Relaxed surfaces of ScAlN2 (Pmc21)

Miller indices refer to the conventional cell with roughly a = 3.3 Å, b = 6.0 Å, c = 5.0 Å. A slab's termination, or an adsorbate's site, needn't be the most stable one. Unless it was free, the lattice is the bulk crystal's, which may come from another functional.

A (010) slab (6 Al, 12 N and 6 Sc atoms), relaxed in r2SCAN:
24
Lattice="3.3237 0 0 0 4.9472 0 0 0 30.5456" pbc="T T F"
Sc 0 2.519 7.522
N 0 4.554 7.564
Al 1.662 0.055 8.396
N 1.662 1.978 8.534
N 1.662 4.457 10.21
Al 1.662 2.582 10.33
N 0 2.168 11.236
Sc 0 0.009 11.283
Sc 0 2.484 13.358
N 0 4.64 13.405
Al 1.662 0.101 14.329
N 1.662 1.983 14.441
N 1.662 4.457 16.104
Al 1.662 2.575 16.217
N 0 2.166 17.141
Sc 0 0.011 17.188
Sc 0 2.482 19.263
N 0 4.641 19.31
Al 1.662 0.108 20.216
N 1.662 1.983 20.335
N 1.662 4.452 22.011
Al 1.662 2.529 22.15
Sc 0 0.045 23.024
N 0 2.08 22.982

A (110) slab (8 Al, 16 N and 8 Sc atoms), relaxed in r2SCAN:
32
Lattice="4.9472 0 0 0 6.7771 0 0 0 24.6506" pbc="T T F"
Sc 0.071 5.893 7.441
N 1.946 2.66 7.572
N 2.033 5.83 7.614
Al 0.21 2.561 7.925
Sc 2.473 0.899 8.433
Al 2.525 4.21 8.408
N 4.421 4.162 8.366
N 4.639 0.888 8.536
N 2.151 4.202 10.369
Sc 0 4.289 10.393
Al 0.112 0.918 10.456
N 1.983 1.033 10.464
N 4.46 2.496 11.262
Al 2.569 2.582 11.315
Sc 2.472 6.054 11.38
N 4.638 6.098 11.432
N 2.164 2.566 13.219
Sc 4.946 2.61 13.27
Al 0.096 6.082 13.335
N 1.986 6.168 13.388
N 4.457 0.855 14.187
Al 2.586 0.969 14.194
Sc 2.473 4.375 14.257
N 4.624 4.463 14.281
N 2.165 0.999 16.115
Sc 0 0.988 16.217
Al 0.051 4.455 16.243
N 1.947 4.502 16.285
Al 2.684 6.103 16.726
N 4.507 2.834 17.037
N 4.42 6.004 17.079
Sc 2.544 2.771 17.209

A (100) slab (8 Al, 16 N and 8 Sc atoms), relaxed in r2SCAN with the first 16 atoms held:
32
Lattice="4.9472 0 0 0 5.9061 0 0 0 26.5328" pbc="T T F"
Al 0.094 2.01 10.774
N 1.975 2.122 10.774
N 4.449 3.784 10.774
Al 2.567 3.897 10.774
Sc 2.474 1.036 12.435
N 4.633 1.082 12.435
N 2.159 4.824 12.435
Sc 0.001 4.87 12.435
Al 0.094 2.01 14.097
N 1.975 2.122 14.097
N 4.449 3.784 14.097
Al 2.567 3.897 14.097
Sc 2.474 1.036 15.759
N 4.633 1.082 15.759
N 2.159 4.824 15.759
Sc 0.001 4.87 15.759
N 1.922 2.082 7.443
N 4.396 3.824 7.443
Al 0.165 2.211 7.719
Al 2.639 3.695 7.719
Sc 2.457 1.008 9.066
N 4.608 1.095 9.133
N 2.135 4.812 9.133
Sc 4.93 4.899 9.066
Al 0.082 1.989 17.423
Al 2.555 3.917 17.423
N 1.974 2.12 17.458
N 4.448 3.786 17.458
N 4.562 0.974 18.957
N 2.088 4.932 18.957
Sc 2.479 1.008 19.083
Sc 0.006 4.898 19.083

A (120) slab (10 Al, 20 N and 10 Sc atoms), relaxed in r2SCAN:
40
Lattice="4.9472 0 0 0 8.8921 0 0 0 25.1409" pbc="T T F"
N 1.962 7.552 7.592
Sc 2.487 5.66 7.777
N 4.565 5.616 7.913
Al 0.192 7.352 7.855
Sc 0.055 1.863 8.459
N 2.058 1.737 8.593
N 4.441 8.793 8.749
Al 2.54 8.816 8.829
Al 0.093 5.023 9.655
N 1.984 5.136 9.693
Sc 2.469 3.151 10.041
N 4.654 3.156 10.063
N 2.156 8.169 10.673
Sc 4.946 8.244 10.722
Al 2.57 6.318 11.031
N 4.463 6.256 10.96
Al 0.105 2.563 11.876
N 1.978 2.647 11.973
Sc 2.473 0.683 12.254
N 4.638 0.718 12.306
N 2.165 5.69 12.835
Sc 4.947 5.724 12.887
N 4.452 3.761 13.168
Al 2.578 3.844 13.265
Al 0.096 0.09 14.11
N 1.99 0.152 14.181
Sc 2.472 7.056 14.419
N 4.63 7.131 14.468
N 2.18 3.251 15.078
Sc 4.943 3.257 15.1
N 4.457 1.272 15.448
Al 2.566 1.385 15.486
Al 0.066 6.483 16.312
N 1.967 6.507 16.392
N 4.531 4.671 16.548
Sc 2.528 4.545 16.682
N 2.091 0.791 17.228
Al 2.665 7.948 17.286
Sc 0.013 0.748 17.364
N 4.435 7.748 17.549

A (130) slab (14 Al, 28 N and 14 Sc atoms), relaxed in r2SCAN:
56
Lattice="4.9472 0 0 0 11.5889 0 0 0 25.3274" pbc="T T F"
N 4.439 0.608 7.53
Sc 0.017 2.505 7.521
N 2.067 2.396 7.628
Sc 2.477 6.239 7.559
N 4.559 6.16 7.684
N 1.954 8.133 7.708
Al 2.66 0.688 7.835
Al 0.183 7.883 7.93
Al 2.564 9.123 9.149
N 4.44 9.076 9.112
N 2.166 11.031 9.132
Sc 0.02 11.093 9.127
Al 0.082 5.302 9.313
Sc 2.468 3.432 9.373
N 4.64 3.416 9.396
N 1.971 5.43 9.374
N 4.452 6.263 10.83
Al 2.563 6.322 10.907
N 2.154 8.228 10.879
Sc 2.478 0.506 11.011
N 4.64 0.514 11.027
Al 0.096 2.422 11.009
Sc 4.937 8.252 10.952
N 1.977 2.481 11.131
N 4.451 3.353 12.529
N 2.158 5.321 12.54
Al 2.568 3.414 12.638
Sc 4.943 5.342 12.597
Sc 2.47 9.257 12.73
Al 0.095 11.185 12.69
N 4.632 9.278 12.788
N 1.978 11.246 12.798
N 4.45 0.529 14.196
Al 2.569 0.588 14.318
Sc 0.004 2.504 14.317
N 2.167 2.496 14.301
Sc 2.463 6.347 14.375
N 4.627 6.371 14.449
Al 0.089 8.277 14.42
N 1.979 8.336 14.497
N 2.166 11.183 15.931
N 4.445 9.169 15.954
Al 2.555 9.297 16.015
Sc 4.942 11.167 15.955
Sc 2.493 3.506 16.2
N 4.64 3.568 16.196
Al 0.09 5.476 16.179
N 1.967 5.523 16.216
Al 2.657 6.716 17.398
Al 0.186 2.322 17.493
N 4.428 6.466 17.619
N 2.085 8.439 17.643
N 4.54 0.614 17.699
Sc 2.49 0.505 17.807
N 1.965 2.402 17.797
Sc 0.004 8.36 17.768

A (100) slab (16 Al, 32 N and 16 Sc atoms), relaxed in r2SCAN:
64
Lattice="4.9472 0 0 0 11.8122 0 0 0 28.1947" pbc="T T F"
N 1.92 7.992 7.453
N 4.394 9.726 7.453
Al 0.17 8.121 7.766
Al 2.644 9.597 7.766
Sc 2.445 6.825 9.042
Sc 4.919 10.893 9.042
Sc 2.507 1.12 9.098
Sc 0.033 4.786 9.098
N 4.631 6.895 9.118
N 2.158 10.824 9.118
N 4.52 1.119 9.245
N 2.047 4.787 9.245
N 1.99 8.025 10.707
N 4.463 9.693 10.707
Al 0.079 2.006 10.822
N 1.976 2.1 10.781
N 4.449 3.806 10.781
Al 2.552 3.9 10.822
Al 0.104 7.911 10.764
Al 2.577 9.807 10.764
Sc 2.482 6.934 12.385
N 4.646 6.987 12.406
N 2.172 10.731 12.406
Sc 0.009 10.784 12.385
Sc 2.487 1.031 12.465
N 4.642 1.096 12.493
N 2.168 4.81 12.493
Sc 0.013 4.875 12.465
Al 0.11 2.016 14.139
N 1.995 2.113 14.142
N 4.469 3.793 14.142
Al 2.584 3.89 14.139
Al 0.11 7.922 14.056
N 1.995 8.019 14.053
N 4.469 9.699 14.053
Al 2.584 9.797 14.056
Sc 2.487 6.937 15.73
N 4.642 7.002 15.701
N 2.168 10.716 15.701
Sc 0.013 10.781 15.73
Sc 2.482 1.028 15.81
N 4.646 1.081 15.789
N 2.172 4.825 15.789
Sc 0.009 4.878 15.81
Al 0.104 2.005 17.431
Al 2.577 3.901 17.431
Al 0.079 7.912 17.373
N 1.976 8.006 17.413
N 4.449 9.713 17.413
Al 2.552 9.806 17.373
N 1.99 2.119 17.488
N 4.463 3.787 17.488
N 4.52 7.025 18.95
N 2.047 10.694 18.95
N 4.631 0.989 19.077
N 2.158 4.917 19.077
Sc 2.507 7.026 19.097
Sc 0.033 10.693 19.097
Sc 2.445 0.919 19.152
Sc 4.919 4.987 19.152
Al 0.17 2.215 20.429
Al 2.644 3.691 20.429
N 1.92 2.086 20.741
N 4.394 3.82 20.741
